Relaxed structures: F-43m CdSe(110) on P-43m Cu3TaS4(110)

3 cells of CdSe(110) on 2 of Cu3TaS4(110), with [1-1-2] along [1-10]; the film is strained by +2.9% and +2.9% in the plane and −2.6% along its normal. The learned potential PET-MAD placed the film on the substrate, for up to three pairs of terminations. DFT then relaxed up to 6 Å on each side of the interface, with the rest of the substrate held and the rest of the film rigid, and the same atoms of each slab alone.

The interface (33 Cd, 30 Cu, 40 S, 33 Se and 10 Ta atoms), relaxed in r2SCAN+rVV10:
146
Lattice="0 7.7047 0 -10.8961 0 0 0 0 56" pbc="T T F"
S -6.725 4.212 6.955
S -1.277 4.212 6.955
Cu -7.927 6 7.406
Cu -2.478 6 7.406
S -9.53 2.035 8.815
S -4.082 2.035 8.815
Ta -8.155 3.852 8.771
Ta -2.707 3.852 8.771
Cu -10.88 3.923 8.869
Cu -5.432 3.923 8.869
S -9.494 5.798 8.956
S -4.046 5.798 8.956
Cu -8.243 1.918 10.732
Cu -2.795 1.918 10.732
S -6.86 3.804 10.687
S -1.412 3.804 10.687
Cu -8.118 5.724 10.808
Cu -2.67 5.724 10.808
S -6.843 7.703 10.806
S -1.395 7.703 10.806
Ta -8.172 0 12.686
Cu -5.448 0 12.686
Ta -2.724 0 12.686
Cu 0 0 12.686
S -9.505 1.885 12.686
S -4.057 1.885 12.686
S -9.505 5.819 12.686
S -4.057 5.819 12.686
S -6.839 0 14.571
S -1.391 0 14.571
Cu -8.172 1.926 14.612
Cu -2.724 1.926 14.612
Cu -8.172 5.779 14.612
Cu -2.724 5.779 14.612
S -6.839 3.852 14.652
S -1.391 3.852 14.652
S -9.505 1.967 16.538
S -4.057 1.967 16.538
Ta -8.172 3.852 16.538
Cu -5.448 3.852 16.538
Ta -2.724 3.852 16.538
Cu 0 3.852 16.538
S -9.505 5.738 16.538
S -4.057 5.738 16.538
S -6.839 3.852 18.423
S -1.391 3.852 18.423
S -6.839 0 18.505
S -1.391 0 18.505
Cu -8.172 1.926 18.464
Cu -2.724 1.926 18.464
Cu -8.172 5.779 18.464
Cu -2.724 5.779 18.464
Ta -8.172 0 20.39
Cu -5.448 0 20.39
Ta -2.724 0 20.39
Cu 0 0 20.39
S -9.505 1.885 20.39
S -4.057 1.885 20.39
S -9.505 5.819 20.39
S -4.057 5.819 20.39
S -6.836 3.69 22.216
S -1.404 0.003 22.278
Cu -8.268 1.89 22.303
Cu -7.983 5.695 22.261
Cu -2.766 5.739 22.275
S -6.816 7.702 22.258
Cu -2.667 1.987 22.377
S -1.376 3.935 22.355
Cu -5.116 3.532 23.559
S -9.594 2.1 24.148
Cu -10.703 4.143 24.103
S -4.206 5.621 24.136
Ta -8.006 3.714 24.262
S -9.064 5.781 24.287
Ta -2.543 4.023 24.376
S -3.699 2.001 24.451
Cu -4.943 4.226 25.938
S -1.036 4.898 25.866
Cu -7.89 5.553 26.209
S -7.017 3.466 26.365
Se -0.16 1.454 27.642
Se -7.401 7.018 27.925
Cd -8.514 1.784 28.004
Se -3.809 4.217 28.021
Cd -1.093 3.824 28.155
Cd -4.891 6.52 28.442
Cd -0.962 0.338 29.852
Se -3.695 0.462 30.046
Cd -4.842 2.881 30.037
Se -0.145 5.485 29.988
Cd -8.382 5.57 29.97
Se -7.482 3.043 30.083
Cd -8.403 1.634 32.146
Se -0.171 1.664 32.06
Cd -1.083 4.191 32.118
Se -3.773 4.261 32.089
Cd -4.692 6.777 32.12
Se -7.387 6.856 32.094
Se -3.767 0.423 34.196
Cd -1.079 0.372 34.196
Cd -4.711 2.941 34.196
Se -7.399 2.991 34.196
Cd -8.343 5.509 34.196
Se -0.135 5.559 34.196
Cd -8.343 1.657 36.299
Se -0.135 1.707 36.299
Cd -1.079 4.225 36.299
Se -3.767 4.275 36.299
Se -7.399 6.843 36.299
Cd -4.711 6.793 36.299
Se -3.767 0.423 38.403
Cd -1.079 0.372 38.403
Cd -4.711 2.941 38.403
Se -7.399 2.991 38.403
Cd -8.343 5.509 38.403
Se -0.135 5.559 38.403
Cd -8.343 1.657 40.507
Se -0.135 1.707 40.507
Cd -1.079 4.225 40.507
Se -3.767 4.275 40.507
Se -7.399 6.843 40.507
Cd -4.711 6.793 40.507
Se -3.767 0.423 42.61
Cd -1.079 0.372 42.61
Cd -4.711 2.941 42.61
Se -7.399 2.991 42.61
Cd -8.343 5.509 42.61
Se -0.135 5.559 42.61
Cd -8.372 1.633 44.663
Se -0.164 1.68 44.741
Se -3.796 4.248 44.741
Cd -1.108 4.201 44.663
Se -7.428 6.816 44.741
Cd -4.74 6.769 44.663
Se -3.798 0.404 46.789
Se -7.43 2.972 46.789
Se -0.166 5.541 46.789
Cd -1.114 0.349 46.91
Cd -4.746 2.917 46.91
Cd -8.378 5.485 46.91
Cd -8.641 1.27 48.362
Cd -1.377 3.839 48.362
Cd -5.009 6.407 48.362
Se -0.237 1.597 49.05
Se -3.869 4.165 49.05
Se -7.501 6.733 49.05

The strained slab of F-43m CdSe(110) alone (33 Cd and 33 Se atoms), relaxed in r2SCAN+rVV10:
66
Lattice="0 7.7047 0 -10.8961 0 0 0 0 34.56" pbc="T T F"
Se -0.219 1.595 6.637
Se -3.851 4.162 6.637
Se -7.484 6.729 6.637
Cd -8.623 1.265 7.321
Cd -1.36 3.833 7.324
Cd -4.992 6.401 7.323
Cd -1.101 0.349 8.775
Cd -4.734 2.917 8.774
Cd -8.366 5.483 8.776
Se -3.786 0.405 8.897
Se -7.419 2.973 8.895
Se -0.155 5.543 8.896
Se -0.158 1.685 10.939
Se -3.79 4.253 10.938
Se -7.422 6.82 10.939
Cd -8.364 1.633 11.019
Cd -1.1 4.203 11.018
Cd -4.732 6.77 11.018
Se -3.766 0.432 13.069
Cd -1.078 0.382 13.069
Cd -4.71 2.95 13.069
Se -7.398 3 13.069
Cd -8.342 5.518 13.069
Se -0.134 5.568 13.069
Cd -8.342 1.666 15.173
Se -0.134 1.716 15.173
Cd -1.078 4.234 15.173
Se -3.766 4.284 15.173
Cd -4.71 6.802 15.173
Se -7.398 6.853 15.173
Se -3.766 0.432 17.277
Cd -1.078 0.382 17.277
Cd -4.71 2.95 17.277
Se -7.398 3 17.277
Cd -8.342 5.518 17.277
Se -0.134 5.568 17.277
Cd -8.342 1.666 19.38
Se -0.134 1.716 19.38
Cd -1.078 4.234 19.38
Se -3.766 4.284 19.38
Cd -4.71 6.802 19.38
Se -7.398 6.853 19.38
Se -3.766 0.432 21.484
Cd -1.078 0.382 21.484
Cd -4.71 2.95 21.484
Se -7.398 3 21.484
Cd -8.342 5.518 21.484
Se -0.134 5.568 21.484
Cd -8.371 1.642 23.536
Cd -1.107 4.21 23.536
Cd -4.739 6.778 23.536
Se -0.163 1.689 23.615
Se -3.796 4.257 23.615
Se -7.428 6.825 23.615
Se -3.797 0.413 25.662
Se -7.429 2.981 25.662
Se -0.165 5.55 25.662
Cd -1.113 0.358 25.784
Cd -4.745 2.926 25.784
Cd -8.377 5.494 25.784
Cd -8.64 1.279 27.236
Cd -1.376 3.848 27.236
Cd -5.008 6.416 27.236
Se -0.236 1.606 27.923
Se -3.868 4.174 27.923
Se -7.5 6.742 27.923
